Relaxed surfaces of CaHfIr2 (P4/mmm)

Miller indices refer to the conventional cell with roughly a = 3.2 Å, c = 7.2 Å. A slab's termination, or an adsorbate's site, needn't be the most stable one. Unless it was free, the lattice is the bulk crystal's, which may come from another functional.

A (001) slab with Ca beyond the crystal's formula (Ca3Hf2Ir4), relaxed in r2SCAN:
9
Lattice="3.2143 0 0 0 3.2143 0 0 0 29.3302" pbc="T T F"
Ca 0 0 7.605
Ir 1.607 1.607 9.466
Hf 0 0 11.081
Ir 1.607 1.607 12.606
Ca 0 0 14.665
Ir 1.607 1.607 16.724
Hf 0 0 18.249
Ir 1.607 1.607 19.864
Ca 0 0 21.725
